Relaxed structures from a DFT study of an adlayer of atomic Zn on Rh(111)

They can include metastable forms and reference structures, such as a clean host or a free molecule. Learned potentials proposed many of the starting structures, and made any amorphous part.

A slab (Rh64Zn), relaxed in rev-vdW-DF2 with the first 32 atoms held:
65
Lattice="10.7803 0 0 -5.3901 9.336 0 0 0 22.5" pbc="T T F"
Rh 0 1.556 6
Rh 2.695 1.556 6
Rh 5.39 1.556 6
Rh 8.085 1.556 6
Rh -1.347 3.89 6
Rh 1.347 3.89 6
Rh 4.043 3.89 6
Rh 6.738 3.89 6
Rh -2.695 6.224 6
Rh 0 6.224 6
Rh 2.695 6.224 6
Rh 5.39 6.224 6
Rh -4.043 8.558 6
Rh -1.348 8.558 6
Rh 1.348 8.558 6
Rh 4.043 8.558 6
Rh 1.347 0.778 8.2
Rh 4.043 0.778 8.2
Rh 6.738 0.778 8.2
Rh 9.433 0.778 8.2
Rh 0 3.112 8.2
Rh 2.695 3.112 8.2
Rh 5.39 3.112 8.2
Rh 8.085 3.112 8.2
Rh -1.347 5.446 8.2
Rh 1.347 5.446 8.2
Rh 4.043 5.446 8.2
Rh 6.738 5.446 8.2
Rh -2.695 7.78 8.2
Rh 0 7.78 8.2
Rh 2.695 7.78 8.2
Rh 5.39 7.78 8.2
Rh 2.696 0 10.365
Rh 5.385 0 10.374
Rh 8.074 0 10.365
Rh 10.775 0.002 10.366
Rh 1.343 2.337 10.366
Rh 4.04 2.334 10.366
Rh 6.73 2.335 10.368
Rh 9.427 2.337 10.365
Rh -2.7 4.675 10.368
Rh -0.006 4.677 10.365
Rh 2.688 4.674 10.368
Rh 5.385 4.671 10.364
Rh -4.044 7.004 10.366
Rh -1.35 7.006 10.374
Rh 1.34 7.006 10.372
Rh 4.034 7.005 10.368
Rh -0.01 1.562 12.531
Rh 2.681 1.57 12.531
Rh 5.38 1.571 12.541
Rh 8.082 1.567 12.531
Rh -1.359 3.887 12.531
Rh 1.342 3.888 12.531
Rh 4.035 3.895 12.531
Rh 6.726 3.897 12.531
Rh -2.713 6.226 12.541
Rh 2.692 6.226 12.54
Rh 5.382 6.228 12.531
Rh -4.062 8.563 12.531
Rh 4.042 8.564 12.531
Rh -0.008 6.184 12.554
Rh -1.398 8.587 12.553
Rh 1.378 8.585 12.554
Zn -0.009 7.785 14.518

A slab (Rh64Zn), relaxed in rev-vdW-DF2 with the first 32 atoms held:
65
Lattice="10.7803 0 0 -5.3901 9.336 0 0 0 22.5" pbc="T T F"
Rh 0 1.556 6
Rh 2.695 1.556 6
Rh 5.39 1.556 6
Rh 8.085 1.556 6
Rh -1.347 3.89 6
Rh 1.347 3.89 6
Rh 4.043 3.89 6
Rh 6.738 3.89 6
Rh -2.695 6.224 6
Rh 0 6.224 6
Rh 2.695 6.224 6
Rh 5.39 6.224 6
Rh -4.043 8.558 6
Rh -1.348 8.558 6
Rh 1.348 8.558 6
Rh 4.043 8.558 6
Rh 1.347 0.778 8.2
Rh 4.043 0.778 8.2
Rh 6.738 0.778 8.2
Rh 9.433 0.778 8.2
Rh 0 3.112 8.2
Rh 2.695 3.112 8.2
Rh 5.39 3.112 8.2
Rh 8.085 3.112 8.2
Rh -1.347 5.446 8.2
Rh 1.347 5.446 8.2
Rh 4.043 5.446 8.2
Rh 6.738 5.446 8.2
Rh -2.695 7.78 8.2
Rh 0 7.78 8.2
Rh 2.695 7.78 8.2
Rh 5.39 7.78 8.2
Rh 2.695 0.003 10.368
Rh 5.384 0.004 10.386
Rh 8.074 0.004 10.368
Rh 10.774 0.003 10.367
Rh 1.346 2.335 10.371
Rh 4.04 2.333 10.368
Rh 6.729 2.332 10.369
Rh 9.422 2.335 10.37
Rh -0.006 4.676 10.369
Rh 2.689 4.671 10.367
Rh 5.384 4.671 10.365
Rh 8.078 4.672 10.368
Rh -1.35 7.01 10.369
Rh 1.338 7.01 10.368
Rh 4.036 7.006 10.366
Rh 6.732 7.005 10.365
Rh -0.011 1.563 12.534
Rh 2.674 1.569 12.536
Rh 8.085 1.568 12.536
Rh -1.355 3.896 12.532
Rh 1.337 3.898 12.534
Rh 4.03 3.905 12.533
Rh 6.731 3.904 12.533
Rh -2.709 6.224 12.533
Rh -0.009 6.22 12.537
Rh 2.688 6.222 12.533
Rh 5.381 6.231 12.53
Rh -4.06 8.564 12.533
Rh 4.042 8.567 12.533
Rh 5.378 1.616 12.554
Rh -1.404 8.537 12.552
Rh 1.387 8.536 12.553
Zn 5.383 0.003 14.503

A slab (Rh64Zn4), relaxed in rev-vdW-DF2 with the first 32 atoms held:
68
Lattice="10.7803 0 0 -5.3901 9.336 0 0 0 22.5" pbc="T T F"
Rh 0 1.556 6
Rh 2.695 1.556 6
Rh 5.39 1.556 6
Rh 8.085 1.556 6
Rh -1.347 3.89 6
Rh 1.347 3.89 6
Rh 4.043 3.89 6
Rh 6.738 3.89 6
Rh -2.695 6.224 6
Rh 0 6.224 6
Rh 2.695 6.224 6
Rh 5.39 6.224 6
Rh -4.043 8.558 6
Rh -1.348 8.558 6
Rh 1.348 8.558 6
Rh 4.043 8.558 6
Rh 1.347 0.778 8.2
Rh 4.043 0.778 8.2
Rh 6.738 0.778 8.2
Rh 9.433 0.778 8.2
Rh 0 3.112 8.2
Rh 2.695 3.112 8.2
Rh 5.39 3.112 8.2
Rh 8.085 3.112 8.2
Rh -1.347 5.446 8.2
Rh 1.347 5.446 8.2
Rh 4.043 5.446 8.2
Rh 6.738 5.446 8.2
Rh -2.695 7.78 8.2
Rh 0 7.78 8.2
Rh 2.695 7.78 8.2
Rh 5.39 7.78 8.2
Rh 2.703 0.007 10.369
Rh 5.386 0.001 10.375
Rh 10.775 0.002 10.364
Rh 1.355 2.341 10.369
Rh 4.038 2.335 10.375
Rh 6.726 2.332 10.374
Rh 9.427 2.336 10.364
Rh 0.008 4.675 10.369
Rh 2.69 4.669 10.375
Rh 5.379 4.666 10.374
Rh 8.079 4.67 10.364
Rh -1.34 7.009 10.369
Rh 1.343 7.003 10.375
Rh 4.031 7 10.374
Rh 6.732 7.004 10.364
Rh 2.683 9.334 10.374
Rh -0.018 1.554 12.53
Rh 8.093 1.571 12.533
Rh -1.366 3.888 12.53
Rh 6.745 3.905 12.533
Rh -2.713 6.222 12.53
Rh 5.398 6.238 12.533
Rh -4.061 8.556 12.53
Rh 4.05 8.572 12.533
Rh 2.639 1.537 12.557
Rh 5.407 1.577 12.569
Rh 1.292 3.871 12.557
Rh 4.06 3.911 12.569
Rh -0.056 6.205 12.557
Rh 2.713 6.245 12.569
Rh -1.404 8.539 12.557
Rh 1.365 8.579 12.569
Zn 5.45 0.045 14.584
Zn 4.101 2.378 14.583
Zn 2.755 4.713 14.584
Zn 1.407 7.047 14.584

A slab (Rh64Zn4), relaxed in rev-vdW-DF2 with the first 32 atoms held:
68
Lattice="10.7803 0 0 -5.3901 9.336 0 0 0 22.5" pbc="T T F"
Rh 0 1.556 6
Rh 2.695 1.556 6
Rh 5.39 1.556 6
Rh 8.085 1.556 6
Rh -1.347 3.89 6
Rh 1.347 3.89 6
Rh 4.043 3.89 6
Rh 6.738 3.89 6
Rh -2.695 6.224 6
Rh 0 6.224 6
Rh 2.695 6.224 6
Rh 5.39 6.224 6
Rh -4.043 8.558 6
Rh -1.348 8.558 6
Rh 1.348 8.558 6
Rh 4.043 8.558 6
Rh 1.347 0.778 8.2
Rh 4.043 0.778 8.2
Rh 6.738 0.778 8.2
Rh 9.433 0.778 8.2
Rh 0 3.112 8.2
Rh 2.695 3.112 8.2
Rh 5.39 3.112 8.2
Rh 8.085 3.112 8.2
Rh -1.347 5.446 8.2
Rh 1.347 5.446 8.2
Rh 4.043 5.446 8.2
Rh 6.738 5.446 8.2
Rh -2.695 7.78 8.2
Rh 0 7.78 8.2
Rh 2.695 7.78 8.2
Rh 5.39 7.78 8.2
Rh 2.692 0.001 10.382
Rh 5.387 0.001 10.382
Rh 8.082 0.001 10.382
Rh 10.777 0.001 10.382
Rh 1.346 2.328 10.367
Rh 4.041 2.328 10.367
Rh 6.736 2.328 10.367
Rh 9.431 2.328 10.367
Rh -0.001 4.666 10.367
Rh 2.694 4.666 10.367
Rh 5.389 4.666 10.367
Rh 8.084 4.666 10.367
Rh -4.046 7.009 10.361
Rh -1.351 7.009 10.361
Rh 1.344 7.009 10.361
Rh 4.04 7.009 10.361
Rh -1.355 3.922 12.536
Rh 1.34 3.922 12.536
Rh 4.035 3.922 12.536
Rh 6.73 3.922 12.536
Rh -2.702 6.228 12.527
Rh -0.007 6.228 12.527
Rh 2.688 6.228 12.527
Rh 5.383 6.228 12.527
Rh -0.01 1.594 12.567
Rh 2.686 1.594 12.567
Rh 5.381 1.594 12.567
Rh 8.076 1.594 12.567
Rh -4.051 8.529 12.564
Rh -1.356 8.529 12.564
Rh 1.339 8.529 12.564
Rh 4.034 8.529 12.564
Zn 1.338 0.893 14.594
Zn 4.033 0.892 14.594
Zn 6.727 0.891 14.594
Zn 9.423 0.891 14.594

A slab (Rh64Zn4), relaxed in rev-vdW-DF2 with the first 32 atoms held:
68
Lattice="10.7803 0 0 -5.3901 9.336 0 0 0 22.5" pbc="T T F"
Rh 0 1.556 6
Rh 2.695 1.556 6
Rh 5.39 1.556 6
Rh 8.085 1.556 6
Rh -1.347 3.89 6
Rh 1.347 3.89 6
Rh 4.043 3.89 6
Rh 6.738 3.89 6
Rh -2.695 6.224 6
Rh 0 6.224 6
Rh 2.695 6.224 6
Rh 5.39 6.224 6
Rh -4.043 8.558 6
Rh -1.348 8.558 6
Rh 1.348 8.558 6
Rh 4.043 8.558 6
Rh 1.347 0.778 8.2
Rh 4.043 0.778 8.2
Rh 6.738 0.778 8.2
Rh 9.433 0.778 8.2
Rh 0 3.112 8.2
Rh 2.695 3.112 8.2
Rh 5.39 3.112 8.2
Rh 8.085 3.112 8.2
Rh -1.347 5.446 8.2
Rh 1.347 5.446 8.2
Rh 4.043 5.446 8.2
Rh 6.738 5.446 8.2
Rh -2.695 7.78 8.2
Rh 0 7.78 8.2
Rh 2.695 7.78 8.2
Rh 5.39 7.78 8.2
Rh 2.689 0.005 10.383
Rh 5.388 0.006 10.382
Rh 8.084 0 10.379
Rh 10.772 0 10.38
Rh 1.346 2.331 10.365
Rh 4.039 2.335 10.369
Rh 6.734 2.331 10.365
Rh 9.43 2.327 10.365
Rh 0.001 4.666 10.368
Rh 2.693 4.664 10.371
Rh 5.386 4.663 10.371
Rh 8.079 4.666 10.368
Rh -1.353 7.011 10.366
Rh 1.345 7.009 10.363
Rh 4.038 7.008 10.361
Rh 6.729 7.009 10.363
Rh -1.359 3.924 12.535
Rh 1.332 3.923 12.537
Rh 6.733 3.924 12.539
Rh -2.702 6.23 12.528
Rh -0.009 6.231 12.529
Rh 2.687 6.231 12.529
Rh 5.381 6.231 12.529
Rh -1.357 8.539 12.546
Rh -0.017 1.595 12.561
Rh 2.672 1.563 12.555
Rh 5.391 1.562 12.554
Rh 8.08 1.596 12.56
Rh 4.033 3.937 12.572
Rh -4.046 8.532 12.568
Rh 1.332 8.532 12.568
Rh 4.033 8.53 12.561
Zn 1.356 0.92 14.584
Zn 6.706 0.921 14.584
Zn 9.421 0.896 14.592
Zn 4.033 2.164 14.565

A slab (Rh64Zn4), relaxed in rev-vdW-DF2 with the first 32 atoms held:
68
Lattice="10.7803 0 0 -5.3901 9.336 0 0 0 22.5" pbc="T T F"
Rh 0 1.556 6
Rh 2.695 1.556 6
Rh 5.39 1.556 6
Rh 8.085 1.556 6
Rh -1.347 3.89 6
Rh 1.347 3.89 6
Rh 4.043 3.89 6
Rh 6.738 3.89 6
Rh -2.695 6.224 6
Rh 0 6.224 6
Rh 2.695 6.224 6
Rh 5.39 6.224 6
Rh -4.043 8.558 6
Rh -1.348 8.558 6
Rh 1.348 8.558 6
Rh 4.043 8.558 6
Rh 1.347 0.778 8.2
Rh 4.043 0.778 8.2
Rh 6.738 0.778 8.2
Rh 9.433 0.778 8.2
Rh 0 3.112 8.2
Rh 2.695 3.112 8.2
Rh 5.39 3.112 8.2
Rh 8.085 3.112 8.2
Rh -1.347 5.446 8.2
Rh 1.347 5.446 8.2
Rh 4.043 5.446 8.2
Rh 6.738 5.446 8.2
Rh -2.695 7.78 8.2
Rh 0 7.78 8.2
Rh 2.695 7.78 8.2
Rh 5.39 7.78 8.2
Rh 2.7 0.003 10.368
Rh 5.387 0.001 10.37
Rh 10.772 0.005 10.366
Rh -1.35 2.34 10.371
Rh 1.352 2.336 10.364
Rh 4.038 2.338 10.385
Rh 6.727 2.338 10.37
Rh 0.002 4.674 10.383
Rh 2.684 4.67 10.388
Rh 5.381 4.666 10.373
Rh 8.083 4.668 10.371
Rh -1.349 7.008 10.364
Rh 1.342 6.997 10.386
Rh 4.039 7.004 10.36
Rh 6.736 7.001 10.369
Rh 2.688 9.335 10.371
Rh -0.016 1.546 12.533
Rh 8.08 1.562 12.536
Rh 6.737 3.897 12.536
Rh -2.72 6.232 12.533
Rh 5.397 6.242 12.533
Rh -4.057 8.56 12.532
Rh -1.369 8.566 12.538
Rh 4.045 8.569 12.531
Rh 2.644 1.524 12.554
Rh 5.421 1.537 12.56
Rh -1.401 3.869 12.571
Rh 1.332 3.852 12.558
Rh 4.066 3.92 12.58
Rh -0.055 6.254 12.559
Rh 2.728 6.256 12.565
Rh 1.341 8.604 12.573
Zn 4.073 2.325 14.538
Zn -0.05 4.653 14.56
Zn 2.728 4.693 14.6
Zn 1.346 7.039 14.563

A slab (Rh64Zn6), relaxed in rev-vdW-DF2 with the first 32 atoms held:
70
Lattice="10.7803 0 0 -5.3901 9.336 0 0 0 22.5" pbc="T T F"
Rh 0 1.556 6
Rh 2.695 1.556 6
Rh 5.39 1.556 6
Rh 8.085 1.556 6
Rh -1.347 3.89 6
Rh 1.347 3.89 6
Rh 4.043 3.89 6
Rh 6.738 3.89 6
Rh -2.695 6.224 6
Rh 0 6.224 6
Rh 2.695 6.224 6
Rh 5.39 6.224 6
Rh -4.043 8.558 6
Rh -1.348 8.558 6
Rh 1.348 8.558 6
Rh 4.043 8.558 6
Rh 1.347 0.778 8.2
Rh 4.043 0.778 8.2
Rh 6.738 0.778 8.2
Rh 9.433 0.778 8.2
Rh 0 3.112 8.2
Rh 2.695 3.112 8.2
Rh 5.39 3.112 8.2
Rh 8.085 3.112 8.2
Rh -1.347 5.446 8.2
Rh 1.347 5.446 8.2
Rh 4.043 5.446 8.2
Rh 6.738 5.446 8.2
Rh -2.695 7.78 8.2
Rh 0 7.78 8.2
Rh 2.695 7.78 8.2
Rh 5.39 7.78 8.2
Rh 2.687 0.003 10.373
Rh 5.386 0.002 10.366
Rh 10.774 0.004 10.358
Rh -1.345 2.336 10.387
Rh 1.336 2.34 10.376
Rh 4.037 2.339 10.373
Rh 6.739 2.333 10.381
Rh -0.001 4.665 10.387
Rh 2.688 4.672 10.358
Rh 5.383 4.67 10.373
Rh 8.081 4.67 10.366
Rh -1.346 7.001 10.381
Rh 1.35 7.004 10.387
Rh 4.032 7.008 10.376
Rh 6.732 7.007 10.373
Rh 2.694 9.332 10.387
Rh 5.371 1.568 12.536
Rh 4.05 3.886 12.538
Rh 6.718 3.9 12.536
Rh -2.714 6.236 12.536
Rh -4.035 8.553 12.538
Rh -1.368 8.568 12.536
Rh 0.002 1.524 12.554
Rh 2.726 1.538 12.569
Rh 8.044 1.579 12.6
Rh -1.395 3.917 12.567
Rh 1.377 3.904 12.554
Rh -0.041 6.247 12.6
Rh 2.697 6.191 12.554
Rh 5.421 6.206 12.569
Rh 1.3 8.585 12.567
Rh 4.072 8.572 12.554
Zn 8.033 0.03 14.614
Zn 1.368 2.322 14.569
Zn 9.381 2.363 14.614
Zn -0.052 4.698 14.614
Zn 1.295 7.031 14.614
Zn 4.063 6.99 14.569

A slab (Rh64Zn6), relaxed in rev-vdW-DF2 with the first 32 atoms held:
70
Lattice="10.7803 0 0 -5.3901 9.336 0 0 0 22.5" pbc="T T F"
Rh 0 1.556 6
Rh 2.695 1.556 6
Rh 5.39 1.556 6
Rh 8.085 1.556 6
Rh -1.347 3.89 6
Rh 1.347 3.89 6
Rh 4.043 3.89 6
Rh 6.738 3.89 6
Rh -2.695 6.224 6
Rh 0 6.224 6
Rh 2.695 6.224 6
Rh 5.39 6.224 6
Rh -4.043 8.558 6
Rh -1.348 8.558 6
Rh 1.348 8.558 6
Rh 4.043 8.558 6
Rh 1.347 0.778 8.2
Rh 4.043 0.778 8.2
Rh 6.738 0.778 8.2
Rh 9.433 0.778 8.2
Rh 0 3.112 8.2
Rh 2.695 3.112 8.2
Rh 5.39 3.112 8.2
Rh 8.085 3.112 8.2
Rh -1.347 5.446 8.2
Rh 1.347 5.446 8.2
Rh 4.043 5.446 8.2
Rh 6.738 5.446 8.2
Rh -2.695 7.78 8.2
Rh 0 7.78 8.2
Rh 2.695 7.78 8.2
Rh 5.39 7.78 8.2
Rh 2.694 0 10.367
Rh 8.08 0 10.366
Rh 1.352 2.34 10.368
Rh 4.048 2.337 10.377
Rh 6.723 2.337 10.374
Rh 9.42 2.341 10.366
Rh -0.003 4.672 10.366
Rh 2.698 4.677 10.374
Rh 5.386 4.67 10.386
Rh 8.075 4.679 10.374
Rh -1.344 7.007 10.381
Rh 1.338 7.007 10.379
Rh 4.036 6.995 10.374
Rh 6.738 6.995 10.377
Rh -0.003 9.33 10.381
Rh 5.387 9.33 10.368
Rh -0.007 1.56 12.527
Rh 2.662 1.563 12.536
Rh 8.103 1.557 12.534
Rh -1.339 3.874 12.534
Rh 1.325 3.876 12.536
Rh -4.065 8.583 12.535
Rh 4.043 8.584 12.536
Rh 5.383 1.571 12.584
Rh 3.997 3.877 12.571
Rh 6.769 3.872 12.568
Rh -2.712 6.223 12.584
Rh -0.009 6.188 12.566
Rh 2.693 6.225 12.585
Rh 5.379 6.27 12.571
Rh -1.393 8.584 12.564
Rh 1.375 8.584 12.567
Zn 5.378 0.064 14.595
Zn 5.378 3.07 14.604
Zn 3.99 5.476 14.606
Zn 6.768 5.478 14.605
Zn -1.41 6.98 14.595
Zn 1.386 6.979 14.594

A slab (Rh64Zn6), relaxed in rev-vdW-DF2 with the first 32 atoms held:
70
Lattice="10.7803 0 0 -5.3901 9.336 0 0 0 22.5" pbc="T T F"
Rh 0 1.556 6
Rh 2.695 1.556 6
Rh 5.39 1.556 6
Rh 8.085 1.556 6
Rh -1.347 3.89 6
Rh 1.347 3.89 6
Rh 4.043 3.89 6
Rh 6.738 3.89 6
Rh -2.695 6.224 6
Rh 0 6.224 6
Rh 2.695 6.224 6
Rh 5.39 6.224 6
Rh -4.043 8.558 6
Rh -1.348 8.558 6
Rh 1.348 8.558 6
Rh 4.043 8.558 6
Rh 1.347 0.778 8.2
Rh 4.043 0.778 8.2
Rh 6.738 0.778 8.2
Rh 9.433 0.778 8.2
Rh 0 3.112 8.2
Rh 2.695 3.112 8.2
Rh 5.39 3.112 8.2
Rh 8.085 3.112 8.2
Rh -1.347 5.446 8.2
Rh 1.347 5.446 8.2
Rh 4.043 5.446 8.2
Rh 6.738 5.446 8.2
Rh -2.695 7.78 8.2
Rh 0 7.78 8.2
Rh 2.695 7.78 8.2
Rh 5.39 7.78 8.2
Rh 0.003 0.004 10.375
Rh 5.382 0.002 10.384
Rh -1.346 2.334 10.371
Rh 1.345 2.339 10.369
Rh 4.033 2.33 10.382
Rh 6.733 2.335 10.367
Rh -2.696 4.669 10.372
Rh 0.005 4.675 10.366
Rh 2.691 4.663 10.386
Rh 5.384 4.671 10.366
Rh -4.044 7.008 10.37
Rh -1.34 7.004 10.364
Rh 1.345 7.003 10.385
Rh 4.034 7.002 10.376
Rh -2.694 9.335 10.369
Rh 2.687 9.335 10.377
Rh 2.681 1.559 12.53
Rh 8.086 1.569 12.536
Rh -1.373 3.896 12.535
Rh 6.742 3.897 12.533
Rh -2.71 6.213 12.536
Rh 5.397 6.228 12.531
Rh 4.043 8.566 12.536
Rh -0.052 1.544 12.57
Rh 5.418 1.583 12.59
Rh 1.296 3.908 12.567
Rh 4.074 3.909 12.587
Rh -0.051 6.207 12.559
Rh 2.721 6.237 12.579
Rh -4.087 8.532 12.575
Rh -1.367 8.521 12.564
Rh 1.366 8.584 12.579
Zn 1.308 2.356 14.586
Zn 4.122 2.387 14.638
Zn 2.714 4.71 14.615
Zn 1.457 7.069 14.597
Zn -2.701 9.307 14.584
Zn 0.039 9.335 14.613

A slab (Rh64Zn6), relaxed in rev-vdW-DF2 with the first 32 atoms held:
70
Lattice="10.7803 0 0 -5.3901 9.336 0 0 0 22.5" pbc="T T F"
Rh 0 1.556 6
Rh 2.695 1.556 6
Rh 5.39 1.556 6
Rh 8.085 1.556 6
Rh -1.347 3.89 6
Rh 1.347 3.89 6
Rh 4.043 3.89 6
Rh 6.738 3.89 6
Rh -2.695 6.224 6
Rh 0 6.224 6
Rh 2.695 6.224 6
Rh 5.39 6.224 6
Rh -4.043 8.558 6
Rh -1.348 8.558 6
Rh 1.348 8.558 6
Rh 4.043 8.558 6
Rh 1.347 0.778 8.2
Rh 4.043 0.778 8.2
Rh 6.738 0.778 8.2
Rh 9.433 0.778 8.2
Rh 0 3.112 8.2
Rh 2.695 3.112 8.2
Rh 5.39 3.112 8.2
Rh 8.085 3.112 8.2
Rh -1.347 5.446 8.2
Rh 1.347 5.446 8.2
Rh 4.043 5.446 8.2
Rh 6.738 5.446 8.2
Rh -2.695 7.78 8.2
Rh 0 7.78 8.2
Rh 2.695 7.78 8.2
Rh 5.39 7.78 8.2
Rh 0.003 0.007 10.376
Rh 2.696 0.004 10.384
Rh 5.384 0.007 10.378
Rh 8.076 0.004 10.364
Rh 1.342 2.336 10.377
Rh 4.044 2.332 10.378
Rh 6.74 2.341 10.378
Rh 9.426 2.341 10.375
Rh -0.006 4.668 10.366
Rh 2.692 4.659 10.372
Rh 5.385 4.665 10.367
Rh 8.086 4.664 10.379
Rh -4.037 7.006 10.377
Rh -1.354 7.003 10.379
Rh 1.334 7.009 10.367
Rh 4.039 7.004 10.369
Rh 4.027 3.921 12.54
Rh 2.687 6.231 12.532
Rh 5.363 6.238 12.53
Rh 1.362 8.545 12.537
Rh 4.031 8.545 12.533
Rh -4.073 8.554 12.542
Rh -0.018 1.529 12.577
Rh 8.08 1.519 12.57
Rh 2.699 1.566 12.56
Rh 5.382 1.561 12.583
Rh -1.328 3.912 12.554
Rh 1.347 3.932 12.567
Rh 6.691 3.919 12.566
Rh -2.739 6.241 12.577
Rh 0.034 6.216 12.565
Rh -1.346 8.574 12.565
Zn 4.027 0.797 14.596
Zn 1.388 2.178 14.583
Zn 6.682 2.312 14.599
Zn 9.44 2.309 14.606
Zn 8.053 4.701 14.607
Zn -1.446 7.112 14.578

A slab (Rh64Zn8), relaxed in rev-vdW-DF2 with the first 32 atoms held:
72
Lattice="10.7803 0 0 -5.3901 9.336 0 0 0 22.5" pbc="T T F"
Rh 0 1.556 6
Rh 2.695 1.556 6
Rh 5.39 1.556 6
Rh 8.085 1.556 6
Rh -1.347 3.89 6
Rh 1.347 3.89 6
Rh 4.043 3.89 6
Rh 6.738 3.89 6
Rh -2.695 6.224 6
Rh 0 6.224 6
Rh 2.695 6.224 6
Rh 5.39 6.224 6
Rh -4.043 8.558 6
Rh -1.348 8.558 6
Rh 1.348 8.558 6
Rh 4.043 8.558 6
Rh 1.347 0.778 8.2
Rh 4.043 0.778 8.2
Rh 6.738 0.778 8.2
Rh 9.433 0.778 8.2
Rh 0 3.112 8.2
Rh 2.695 3.112 8.2
Rh 5.39 3.112 8.2
Rh 8.085 3.112 8.2
Rh -1.347 5.446 8.2
Rh 1.347 5.446 8.2
Rh 4.043 5.446 8.2
Rh 6.738 5.446 8.2
Rh -2.695 7.78 8.2
Rh 0 7.78 8.2
Rh 2.695 7.78 8.2
Rh 5.39 7.78 8.2
Rh 2.698 0.001 10.377
Rh 5.386 0.001 10.38
Rh -1.347 2.336 10.373
Rh 1.349 2.337 10.361
Rh 4.041 2.328 10.385
Rh 6.728 2.341 10.365
Rh 0 4.672 10.378
Rh 2.689 4.67 10.386
Rh 5.388 4.668 10.383
Rh 8.079 4.674 10.371
Rh -4.038 7.002 10.383
Rh -1.354 7.005 10.362
Rh 1.342 7 10.384
Rh 4.046 6.999 10.372
Rh -5.388 9.335 10.38
Rh 2.688 9.335 10.379
Rh -0.023 1.56 12.535
Rh 8.09 1.563 12.534
Rh 4.035 8.573 12.534
Rh 2.656 1.569 12.572
Rh 5.418 1.573 12.572
Rh -1.387 3.87 12.57
Rh 1.33 3.861 12.561
Rh 4.034 3.891 12.596
Rh 6.77 3.872 12.567
Rh -2.678 6.205 12.565
Rh -0.035 6.242 12.553
Rh 2.707 6.246 12.571
Rh 5.365 6.245 12.562
Rh -1.357 8.539 12.551
Rh -4.076 8.585 12.59
Rh 1.37 8.581 12.605
Zn 2.655 0.005 14.624
Zn 5.418 0.016 14.625
Zn 4.048 2.311 14.649
Zn -0.051 4.666 14.573
Zn 2.652 4.672 14.643
Zn 5.406 4.722 14.615
Zn 1.377 7.039 14.626
Zn 6.635 7.063 14.608

A slab (Rh64Zn8), relaxed in rev-vdW-DF2 with the first 32 atoms held:
72
Lattice="10.7803 0 0 -5.3901 9.336 0 0 0 22.5" pbc="T T F"
Rh 0 1.556 6
Rh 2.695 1.556 6
Rh 5.39 1.556 6
Rh 8.085 1.556 6
Rh -1.347 3.89 6
Rh 1.347 3.89 6
Rh 4.043 3.89 6
Rh 6.738 3.89 6
Rh -2.695 6.224 6
Rh 0 6.224 6
Rh 2.695 6.224 6
Rh 5.39 6.224 6
Rh -4.043 8.558 6
Rh -1.348 8.558 6
Rh 1.348 8.558 6
Rh 4.043 8.558 6
Rh 1.347 0.778 8.2
Rh 4.043 0.778 8.2
Rh 6.738 0.778 8.2
Rh 9.433 0.778 8.2
Rh 0 3.112 8.2
Rh 2.695 3.112 8.2
Rh 5.39 3.112 8.2
Rh 8.085 3.112 8.2
Rh -1.347 5.446 8.2
Rh 1.347 5.446 8.2
Rh 4.043 5.446 8.2
Rh 6.738 5.446 8.2
Rh -2.695 7.78 8.2
Rh 0 7.78 8.2
Rh 2.695 7.78 8.2
Rh 5.39 7.78 8.2
Rh 0.004 0.001 10.365
Rh 2.699 0.002 10.374
Rh 8.084 0.004 10.38
Rh -1.343 2.335 10.365
Rh 1.352 2.336 10.374
Rh 4.039 2.331 10.375
Rh 6.736 2.338 10.38
Rh -2.691 4.669 10.365
Rh 0.004 4.67 10.374
Rh 2.691 4.665 10.375
Rh 5.388 4.672 10.38
Rh -4.038 7.003 10.365
Rh -1.343 7.004 10.374
Rh 1.344 6.999 10.375
Rh 4.041 7.006 10.38
Rh -0.004 9.333 10.375
Rh -0.023 1.549 12.535
Rh -1.371 3.883 12.534
Rh -2.718 6.217 12.535
Rh -4.066 8.551 12.535
Rh 2.65 1.54 12.587
Rh 5.386 1.56 12.557
Rh 8.111 1.573 12.58
Rh 1.302 3.873 12.587
Rh 4.039 3.894 12.557
Rh 6.764 3.907 12.58
Rh -0.045 6.207 12.587
Rh 2.691 6.228 12.557
Rh 5.416 6.241 12.58
Rh -1.393 8.541 12.587
Rh 1.344 8.562 12.557
Rh 4.068 8.575 12.58
Zn 3.913 0.716 14.646
Zn 6.728 0.784 14.629
Zn 2.565 3.049 14.646
Zn 5.38 3.119 14.629
Zn 1.217 5.383 14.646
Zn 4.033 5.452 14.629
Zn -0.13 7.717 14.646
Zn 2.686 7.787 14.629
